Relaxed point defects in LaP (Fm-3m)

Each is one defect in a periodic cell, named by the atoms that it adds and removes. Nearby atoms may have rearranged, and its site needn't be the most stable one. Unless it was free, the lattice is the bulk crystal's, which may come from another functional.

One P vacancy (La27P26, charge +3), loosely relaxed in r2SCAN:
53
Lattice="9.1075 0 -9.1075 0 9.1075 -9.1075 9.1075 9.1075 0" pbc="T T T"
P 9.152 9.149 -15.184
P 15.137 15.131 -15.188
La 18.203 15.19 -15.186
La 15.194 18.196 -15.184
P 9.116 6.06 -12.159
P 6.06 9.113 -12.163
P 12.142 9.149 -12.193
P 9.145 12.14 -12.186
P 15.137 12.141 -12.196
P 12.141 15.134 -12.193
La 6.075 6.073 -12.147
La 12.145 6.084 -12.136
La 3.037 9.091 -12.129
La 9.106 9.103 -12.146
La 6.089 12.141 -12.133
La 18.202 12.139 -12.135
La 12.149 12.143 -11.968
P 9.153 3.033 -9.073
P 12.146 6.025 -9.072
P 6.064 6.06 -9.107
La 9.104 6.073 -9.116
P 3.04 9.149 -9.07
La 6.075 9.103 -9.117
P 9.121 9.115 -9.101
La 12.144 9.091 -9.128
P 15.173 9.113 -9.105
P 6.038 12.14 -9.08
La 9.09 12.142 -9.13
P 12.148 12.142 -9.106
La 15.195 12.14 -9.131
P 9.121 15.168 -9.102
La 12.143 15.193 -9.129
P 6.066 3.032 -6.084
La 8.928 3.032 -6.081
P 9.154 6.024 -6.076
P 3.038 6.06 -6.079
La 6.089 6.083 -6.077
La 12.147 6.256 -6.078
La 3.036 8.917 -6.08
P 6.029 9.149 -6.08
La 9.095 9.09 -6.076
P 12.145 9.113 -6.076
La 6.253 12.141 -6.077
P 9.114 12.141 -6.075
La 12.144 12.14 -6.075
P 6.059 6.06 -3.055
P 9.116 9.112 -3.05
P 3.032 3.033 -3.045
La 9.105 6.071 -3.038
La 6.076 9.103 -3.037
La 3.036 3.031 -0.183
La 6.076 6.07 -0.009
La 9.107 9.101 -0.009

One La vacancy (La26P27, charge -3), relaxed in r2SCAN:
53
Lattice="9.1075 0 -9.1075 0 9.1075 -9.1075 9.1075 9.1075 0" pbc="T T T"
P 12.148 12.147 -15.179
P 15.179 15.176 -15.178
P 9.119 9.108 -15.04
P 9.105 6.059 -12.159
P 6.059 9.106 -12.159
P 12.155 9.107 -12.157
P 15.176 12.147 -12.152
P 9.105 12.154 -12.159
La 6.08 6.075 -12.137
La 12.138 6.079 -12.139
La 9.108 9.107 -12.142
La 6.08 12.138 -12.137
La 12.138 12.135 -12.14
P 12.148 15.176 -12.148
P 9.108 3.182 -9.11
P 6.059 6.058 -9.112
La 9.108 6.076 -9.111
P 12.158 6.058 -9.106
P 3.18 9.107 -9.102
La 6.076 9.107 -9.11
P 9.108 9.107 -9.11
La 12.139 9.106 -9.109
P 15.037 9.106 -9.118
La 2.989 12.091 -9.11
La 9.108 12.138 -9.109
La 15.227 12.092 -9.111
P 6.059 12.154 -9.114
P 12.157 12.154 -9.107
P 9.109 15.031 -9.11
La 12.096 15.227 -9.11
La 6.116 0 -6.117
P 6.07 3.038 -6.072
La 9.108 2.986 -6.122
La 0 6.12 -6.121
P 3.042 6.066 -6.07
La 6.078 6.079 -6.079
P 9.113 6.059 -6.061
La 12.136 6.075 -6.082
La 2.986 9.107 -6.124
P 6.063 9.107 -6.062
La 9.108 9.108 -6.079
P 12.16 9.107 -6.059
La 6.077 12.135 -6.085
La 12.135 12.138 -6.081
P 9.112 12.155 -6.06
P 9.1 9.105 -3.181
P 3.039 3.038 -3.041
P 6.069 6.066 -3.041
La 9.108 6.121 -2.991
La 6.122 9.106 -2.989
La 12.1 9.107 -2.996
La 9.108 12.093 -2.99
La 6.121 6.121 -0.002

One La vacancy (La26P27, charge -2, atomic moments summing to 0.5 μB), relaxed in r2SCAN:
53
Lattice="9.1075 0 -9.1075 0 9.1075 -9.1075 9.1075 9.1075 0" pbc="T T T"
P 12.146 12.143 -15.181
P 15.18 15.177 -15.179
P 9.111 9.109 -15.055
P 9.106 6.065 -12.167
P 6.063 9.105 -12.157
La 9.114 9.106 -12.158
P 12.149 9.107 -12.151
P 9.107 12.147 -12.165
La 9.109 3.006 -12.093
La 6.078 6.074 -12.138
La 12.14 6.074 -12.143
La 6.079 12.137 -12.14
La 12.141 12.141 -12.142
P 15.179 12.141 -12.146
La 9.11 15.207 -12.092
P 12.146 15.178 -12.147
La 6.126 3.009 -9.107
La 12.089 3.006 -9.111
P 9.108 3.174 -9.11
P 6.052 6.067 -9.11
La 9.108 6.052 -9.111
P 12.164 6.066 -9.109
P 3.167 9.108 -9.11
La 6.062 9.107 -9.106
P 9.108 9.106 -9.11
La 12.155 9.107 -9.115
P 15.05 9.106 -9.112
P 6.052 12.147 -9.111
P 12.165 12.148 -9.108
La 9.108 12.16 -9.109
P 9.109 15.037 -9.11
La 6.127 15.208 -9.108
La 12.09 15.207 -9.111
P 6.071 3.036 -6.073
La 9.107 3.008 -6.126
P 3.039 6.07 -6.074
La 6.075 6.073 -6.076
P 9.111 6.068 -6.054
La 12.138 6.075 -6.081
La 2.996 9.106 -6.114
P 6.068 9.107 -6.07
La 9.103 9.108 -6.063
P 12.155 9.106 -6.064
La 15.213 9.107 -6.109
La 6.075 12.14 -6.078
P 9.11 12.149 -6.052
La 12.137 12.137 -6.08
La 9.108 15.208 -6.128
P 9.107 9.104 -3.167
P 3.038 3.037 -3.04
P 6.071 6.068 -3.038
La 6.112 9.104 -3.001
La 12.112 9.108 -3.007

One interstitial P atom (La27P28, charge +1), loosely relaxed in r2SCAN:
55
Lattice="9.1075 0 -9.1075 0 9.1075 -9.1075 9.1075 9.1075 0" pbc="T T T"
P 12.294 12.189 -15.325
La 9.148 6.104 -15.166
La 6.085 9.106 -15.158
P 9.156 9.126 -15.17
P 15.223 15.215 -15.13
La 15.446 12.24 -14.906
La 12.145 6.105 -12.17
P 12.15 9.127 -12.183
P 12.149 15.142 -12.187
La 9.107 3.042 -12.14
La 6.077 6.102 -12.098
P 9.113 6.072 -12.13
P 6.073 9.126 -12.086
La 9.11 9.12 -12.134
P 9.109 12.149 -12.135
La 12.163 12.139 -12.107
La 9.107 15.176 -12.129
P 15.176 12.152 -12.023
La 11.889 3.116 -9.352
P 2.906 8.984 -9.227
La 6.044 3.031 -9.064
P 9.004 3.047 -9.099
P 6.049 6.067 -9.075
La 9.074 6.105 -9.094
P 12.106 6.096 -9.138
La 15.155 6.132 -9.073
P 9.061 9.127 -9.099
La 12.132 9.103 -9.113
P 15.151 9.105 -9.071
La 9.143 12.137 -9.082
P 12.114 12.125 -9.13
P 9.056 15.138 -9.094
La 12.122 15.177 -9.122
La 6.022 9.047 -9.047
P 5.922 12.187 -8.938
P 4.565 11.159 -7.565
La 3.07 3.03 -6.091
La 9.082 3.028 -6.084
P 9.164 6.033 -6.058
P 3.065 6.068 -6.087
La 12.172 6.13 -6.091
La 3.087 9.048 -6.12
La 9.124 9.089 -6.055
P 12.171 9.102 -6.091
P 9.219 12.155 -6.069
P 6.11 3.025 -6.026
La 6.098 6.073 -6.04
P 6.203 8.988 -5.937
P 3.042 3.048 -3.129
La 6.054 3.026 -3.053
P 6.072 6.03 -2.973
La 6.086 9.086 -3.011
P 9.112 9.137 -3.027
La 12.135 9.092 -3.043
La 9.092 9.09 -0.002

One interstitial P atom (La27P28, charge +3), loosely relaxed in r2SCAN:
55
Lattice="9.1075 0 -9.1075 0 9.1075 -9.1075 9.1075 9.1075 0" pbc="T T T"
P 12.442 12.065 -15.256
La 9.15 6.121 -15.177
P 9.081 9.139 -15.196
P 15.182 15.317 -15.166
La 15.527 12.484 -14.826
P 9.085 6.065 -12.163
P 6.048 9.137 -12.164
P 12.128 9.106 -12.196
P 12.136 15.13 -12.198
La 9.154 3.041 -12.089
La 6.071 6.119 -12.093
La 9.106 9.117 -12.138
La 15.156 9.139 -12.082
P 9.1 12.145 -12.14
La 12.165 12.125 -12.087
P 15.192 12.167 -11.994
P 2.904 8.99 -9.229
La 6.031 8.981 -9.237
La 6.06 3.026 -9.057
P 9.08 3.02 -9.074
P 12.121 6.032 -9.119
P 6.043 6.053 -9.075
La 9.102 6.07 -9.107
La 15.154 6.125 -9.077
P 9.048 9.107 -9.111
La 12.12 9.087 -9.125
P 15.132 9.102 -9.109
La 9.16 12.126 -9.077
P 12.127 12.106 -9.118
P 9.043 15.128 -9.111
La 12.109 15.143 -9.132
P 5.993 12.069 -8.802
P 4.825 10.918 -7.313
P 5.977 9.417 -6.157
La 6.063 0.051 -6.074
La 3.079 3.026 -6.079
La 9.091 3.042 -6.064
P 3.061 6.052 -6.091
La 6.068 6.06 -6.069
P 9.104 6.08 -6.083
La 12.165 6.124 -6.086
La 2.898 8.977 -6.105
La 9.162 9.143 -6.08
P 12.135 9.103 -6.111
P 6.118 3.087 -6.016
P 9.249 12.169 -6.049
P 3.059 3.021 -3.059
P 9.038 9.118 -3.095
La 12.111 9.078 -3.065
La 6.071 3.041 -3.041
La 3.037 6.069 -3.033
P 6.058 6.078 -3.033
La 9.102 6.068 -3.04
La 2.905 2.995 -0.126
La 9.068 9.074 -0.027

One interstitial P atom (La27P28, charge -1), loosely relaxed in r2SCAN:
55
Lattice="9.1075 0 -9.1075 0 9.1075 -9.1075 9.1075 9.1075 0" pbc="T T T"
La 15.143 15.106 -18.172
La 6.084 9.086 -15.157
P 9.124 9.096 -15.177
La 12.188 15.108 -15.213
P 15.23 15.187 -15.128
P 12 12.11 -15.03
La 15.48 12.181 -14.886
P 12.155 9.094 -12.155
P 12.161 15.154 -12.16
La 12.146 18.173 -12.171
La 6.075 6.104 -12.09
P 9.119 6.058 -12.131
P 6.07 9.102 -12.111
La 9.108 9.123 -12.139
La 15.185 9.08 -12.098
La 6.071 12.137 -12.147
P 9.109 12.141 -12.138
La 12.137 12.126 -12.102
La 18.208 12.138 -12.14
La 9.115 15.159 -12.131
P 15.174 12.147 -12.003
La 11.863 3.066 -9.386
P 2.932 9.045 -9.207
P 6.207 12.107 -9.22
La 6.044 3.024 -9.063
P 8.981 3.031 -9.099
P 6.053 6.09 -9.082
La 9.059 6.094 -9.089
P 12.099 6.08 -9.141
P 9.091 9.093 -9.098
La 12.138 9.092 -9.109
P 15.17 9.059 -9.081
La 9.13 12.131 -9.1
P 12.141 12.129 -9.104
P 9.085 15.162 -9.09
La 12.132 15.193 -9.113
La 9.083 18.183 -9.098
La 6.008 9.18 -9.03
P 4.516 11.675 -7.534
La 3.074 3.026 -6.092
P 6.082 3.017 -6.053
La 9.078 3.025 -6.064
La 0.052 6.101 -6.064
P 3.059 6.09 -6.085
La 6.085 6.078 -6.054
P 9.137 6.055 -6.065
La 9.146 9.075 -6.062
P 12.162 9.06 -6.079
La 3.102 9.183 -6.136
P 9.247 12.139 -6.077
P 6.18 9.042 -5.959
P 3.046 3.029 -3.156
La 3.049 6.095 -3.078
P 6.076 6.059 -3.003
P 9.115 9.117 -3.027

One interstitial La atom (La28P27, charge +3), loosely relaxed in r2SCAN:
55
Lattice="9.1075 0 -9.1075 0 9.1075 -9.1075 9.1075 9.1075 0" pbc="T T T"
P 9.111 9.107 -15.172
P 12.099 12.108 -15.222
P 15.233 15.205 -15.233
La 13.663 13.676 -13.66
P 9.155 6.079 -12.137
P 6.078 9.142 -12.138
La 9.109 9.11 -12.144
P 12.137 9.067 -12.137
P 9.064 12.137 -12.135
P 15.224 12.104 -12.104
P 12.09 15.205 -12.094
La 6.311 6.296 -11.909
La 11.918 11.924 -11.922
P 12.135 6.078 -9.152
P 6.08 12.136 -9.152
La 6.084 3.024 -9.079
P 9.109 3.042 -9.107
La 3.025 6.08 -9.078
P 6.08 6.08 -9.063
La 9.107 6.07 -9.108
P 3.042 9.108 -9.107
La 6.069 9.11 -9.106
P 9.107 9.105 -9.107
La 12.144 9.106 -9.108
P 15.172 9.108 -9.109
La 9.107 12.143 -9.107
P 12.135 12.134 -9.066
P 9.107 15.175 -9.107
La 9.106 18.211 -9.108
La 11.906 6.292 -6.305
La 6.295 11.921 -6.296
La 6.084 0.025 -6.083
La 3.051 3.047 -6.059
P 6.075 3.026 -6.076
La 9.075 3.022 -6.084
La 0.036 6.08 -6.083
P 3.032 6.073 -6.077
La 6.056 6.053 -6.058
P 9.061 6.077 -6.08
La 3.029 9.078 -6.081
P 6.079 9.066 -6.078
La 9.108 9.106 -6.071
P 12.14 9.142 -6.077
P 9.15 12.135 -6.079
La 6.056 3.046 -3.051
La 3.025 0.023 -3.025
La 0.032 3.024 -3.023
P 3.032 3.024 -3.034
La 3.053 6.052 -3.05
P 6.077 6.07 -3.034
La 9.074 6.081 -3.026
La 6.08 9.074 -3.028
P 9.107 9.109 -3.041
La 3.025 3.023 -0.03
La 6.08 6.08 -0.036

P in place of one La atom (La26P28, charge +2), loosely relaxed in r2SCAN:
54
Lattice="9.1075 0 -9.1075 0 9.1075 -9.1075 9.1075 9.1075 0" pbc="T T T"
P 9.853 9.929 -17.474
P 9.167 9.193 -15.6
P 12.165 12.154 -15.162
P 15.204 15.199 -15.192
La 9.117 12.234 -15.079
P 9.109 6.049 -12.184
P 6.048 9.097 -12.172
P 12.096 9.101 -12.176
P 9.112 12.094 -12.174
La 9.085 9.08 -12.127
La 12.149 12.142 -12.139
P 15.206 12.128 -12.124
La 9.104 15.235 -12.078
P 12.137 15.2 -12.125
La 15.181 15.173 -12.147
P 9.031 9.031 -9.196
P 12.092 6.05 -9.115
P 6.037 6.05 -9.111
La 9.098 6.063 -9.125
La 6.109 9.082 -9.134
La 12.124 9.094 -9.112
P 14.992 9.103 -9.127
P 2.61 9.189 -9.06
P 6.049 12.093 -9.114
La 9.105 12.111 -9.119
P 12.13 12.128 -9.107
La 15.122 12.057 -9.108
La 3.146 12.234 -9.101
P 9.116 14.995 -9.105
La 12.07 15.101 -9.109
La 6.144 15.235 -9.116
P 9.19 2.744 -9.033
La 15.117 9.115 -6.158
La 9.114 15.104 -6.155
P 6.083 3.025 -6.082
P 3.028 6.079 -6.09
La 6.062 6.065 -6.073
P 9.107 6.05 -6.13
La 12.149 6.076 -6.072
P 6.045 9.099 -6.128
La 9.11 9.092 -6.096
P 12.136 9.105 -6.089
La 6.081 12.139 -6.076
P 9.114 12.132 -6.091
La 12.148 12.138 -6.073
La 3.123 9.112 -5.991
P 9.099 9.104 -3.228
La 3.038 6.064 -3.054
La 12.061 9.114 -3.109
La 9.113 12.054 -3.102
P 3.034 3.022 -3.028
La 6.069 3.033 -3.049
P 6.083 6.068 -3.029
La 6.127 9.095 -2.991

P in place of one La atom (La26P28, charge +1, atomic moments summing to 0.5 μB), loosely relaxed in r2SCAN:
54
Lattice="9.1075 0 -9.1075 0 9.1075 -9.1075 9.1075 9.1075 0" pbc="T T T"
P 9.72 9.776 -17.607
P 9.179 9.201 -15.539
P 12.165 12.152 -15.164
La 12.152 15.184 -15.18
P 15.2 15.194 -15.19
La 9.123 12.207 -15.113
P 9.107 6.053 -12.179
P 6.053 9.1 -12.17
P 12.108 9.103 -12.172
P 9.111 12.107 -12.17
La 6.075 6.07 -12.146
La 9.102 9.094 -12.139
La 12.147 12.142 -12.14
P 15.201 12.133 -12.127
La 9.105 15.229 -12.084
P 12.139 15.194 -12.131
P 9.029 9.037 -9.193
La 9.106 6.045 -9.115
P 6.039 6.052 -9.115
P 12.102 6.057 -9.113
La 6.086 9.093 -9.121
La 12.132 9.096 -9.116
P 15.009 9.11 -9.117
P 6.052 12.106 -9.11
La 9.107 12.118 -9.118
P 12.133 12.132 -9.107
La 15.137 12.059 -9.108
La 3.111 12.207 -9.101
P 9.109 15.01 -9.11
La 12.067 15.121 -9.11
La 6.138 15.23 -9.118
P 9.201 2.768 -9.022
P 2.68 9.2 -9.044
La 15.132 9.111 -6.153
La 9.112 15.122 -6.152
P 6.083 3.026 -6.081
P 3.029 6.078 -6.086
La 6.067 6.067 -6.077
P 9.11 6.058 -6.118
P 6.052 9.102 -6.116
La 9.108 9.096 -6.091
P 12.135 9.106 -6.088
La 6.081 12.142 -6.073
P 9.115 12.134 -6.089
La 12.145 12.139 -6.078
La 3.098 9.116 -6.019
P 9.106 9.11 -3.215
La 12.068 9.111 -3.089
La 9.113 12.057 -3.089
P 3.033 3.026 -3.034
La 6.071 3.031 -3.042
La 3.037 6.068 -3.047
P 6.078 6.068 -3.036
La 6.13 9.098 -2.987

La in place of one P atom (La28P26, charge +4), relaxed in r2SCAN:
54
Lattice="9.1075 0 -9.1075 0 9.1075 -9.1075 9.1075 9.1075 0" pbc="T T T"
La 15.216 15.209 -18.2
La 10.886 10.864 -16.436
La 9.096 6.063 -15.161
P 15.17 15.165 -15.166
La 15.163 18.203 -15.154
P 9.173 9.184 -15.124
La 9.096 3.056 -12.152
P 15.165 12.151 -12.155
La 12.165 18.202 -12.155
La 6.091 6.091 -12.12
P 9.131 6.081 -12.128
La 12.162 6.09 -12.123
P 6.082 9.124 -12.129
La 9.129 9.125 -12.092
P 12.176 9.113 -12.087
La 15.213 9.115 -12.109
La 6.094 12.158 -12.121
P 9.113 12.17 -12.097
La 12.157 12.152 -12.065
La 9.122 15.21 -12.107
P 12.154 15.165 -12.15
La 6.061 3.056 -9.118
La 3.054 6.066 -9.118
P 6.088 6.082 -9.081
La 9.13 6.112 -9.084
P 12.172 6.104 -9.078
La 6.123 9.125 -9.083
P 9.13 9.13 -9.083
La 12.145 9.132 -9.085
P 15.177 9.133 -9.076
La 9.128 12.145 -9.084
P 6.117 12.169 -9.101
P 12.164 12.164 -9.135
P 9.143 15.183 -9.072
P 9.169 3.062 -9.045
P 3.091 9.185 -9.041
P 3.048 5.973 -6.06
La 6.09 6.092 -6.051
La 12.158 6.161 -6.054
La 9.129 9.132 -6.068
La 12.095 12.103 -6.119
La 6.146 12.154 -6.056
P 5.966 3.044 -6.049
P 9.135 6.103 -6.043
P 6.127 9.115 -6.037
P 12.163 9.078 -6.048
P 9.078 12.16 -6.05
La 8.714 3.251 -5.855
La 3.268 8.731 -5.84
P 3.059 3.042 -3.14
P 6.077 6.081 -3.028
P 9.135 9.132 -3.038
La 3.253 3.253 -0.392
La 8.991 9.021 -0.114

La in place of one P atom (La28P26, charge +6), loosely relaxed in r2SCAN:
54
Lattice="9.1075 0 -9.1075 0 9.1075 -9.1075 9.1075 9.1075 0" pbc="T T T"
La 15.218 15.219 -18.198
La 11.219 11.219 -16.094
La 9.095 6.071 -15.157
La 6.072 9.097 -15.161
P 9.33 9.33 -15.169
P 15.172 15.172 -15.163
P 12.175 9.17 -12.158
P 9.147 12.173 -12.152
P 15.168 12.167 -12.159
La 9.097 3.065 -12.146
La 6.106 6.105 -12.118
P 9.155 6.087 -12.126
La 12.169 6.104 -12.108
La 3.059 9.1 -12.145
P 6.085 9.142 -12.135
La 9.14 9.145 -12.107
La 15.217 9.135 -12.111
La 6.095 12.159 -12.122
La 9.135 15.219 -12.109
P 12.168 15.174 -12.145
La 12.171 12.18 -11.962
La 6.072 3.063 -9.122
La 3.062 6.074 -9.121
P 6.094 6.086 -9.071
La 9.142 6.113 -9.077
La 6.115 9.143 -9.082
P 9.153 9.145 -9.068
La 12.158 9.103 -9.111
P 15.206 9.156 -9.064
P 6.069 12.173 -9.075
La 9.109 12.159 -9.108
P 12.177 12.164 -9.135
P 9.169 15.2 -9.051
P 12.181 6.056 -9.04
P 9.338 3.034 -8.878
P 3.052 9.339 -8.877
La 12.062 12.056 -6.154
P 5.868 3.043 -6.066
P 3.048 5.868 -6.059
La 6.102 6.095 -6.06
La 9.106 9.103 -6.061
P 9.171 6.054 -6.039
La 12.174 6.244 -6.033
P 12.168 9.074 -6.048
P 6.065 9.162 -6.045
La 6.259 12.177 -6.047
P 9.083 12.162 -6.043
La 8.542 3.215 -5.895
La 3.226 8.542 -5.892
P 3.047 3.049 -3.238
P 6.082 6.083 -3.038
P 9.157 9.156 -3.015
La 3.214 3.216 -0.562
La 9.056 9.066 -0.056

La in place of one P atom (La28P26, charge +5, atomic moments summing to 0.3 μB), loosely relaxed in r2SCAN:
54
Lattice="9.1075 0 -9.1075 0 9.1075 -9.1075 9.1075 9.1075 0" pbc="T T T"
La 15.212 15.209 -18.198
La 11.005 10.99 -16.317
La 9.09 6.064 -15.156
P 15.171 15.168 -15.166
La 15.17 18.198 -15.156
P 9.23 9.236 -15.144
La 3.057 9.092 -12.151
P 15.168 12.155 -12.151
La 18.2 12.164 -12.154
La 6.095 6.094 -12.121
P 9.135 6.076 -12.132
La 12.152 6.089 -12.118
P 6.078 9.127 -12.135
La 9.122 9.122 -12.094
P 12.169 9.126 -12.113
La 15.214 9.122 -12.106
La 6.092 12.152 -12.121
P 9.12 12.163 -12.115
La 12.164 12.161 -12.058
La 9.127 15.209 -12.107
P 12.157 15.168 -12.149
P 12.164 12.16 -9.154
P 6.081 6.077 -9.081
La 9.121 6.117 -9.091
P 12.165 6.086 -9.071
La 6.12 9.122 -9.091
P 9.135 9.136 -9.078
La 12.151 9.118 -9.097
P 15.188 9.135 -9.074
P 6.097 12.163 -9.091
La 9.121 12.15 -9.093
La 15.167 12.163 -9.12
P 9.143 15.188 -9.069
La 12.163 15.17 -9.121
P 9.229 3.056 -8.985
P 3.069 9.234 -8.985
P 5.923 3.037 -6.055
P 3.039 5.93 -6.064
La 6.09 6.084 -6.065
La 12.163 6.162 -6.051
La 9.118 9.12 -6.063
P 12.164 9.06 -6.05
La 12.072 12.077 -6.141
P 9.141 6.085 -6.047
P 6.099 9.126 -6.044
La 6.16 12.161 -6.048
P 9.062 12.161 -6.049
La 8.631 3.249 -5.855
La 3.264 8.638 -5.841
P 3.05 3.039 -3.183
P 6.069 6.077 -3.039
P 9.138 9.136 -3.025
La 3.253 3.251 -0.475
La 9.011 9.022 -0.092
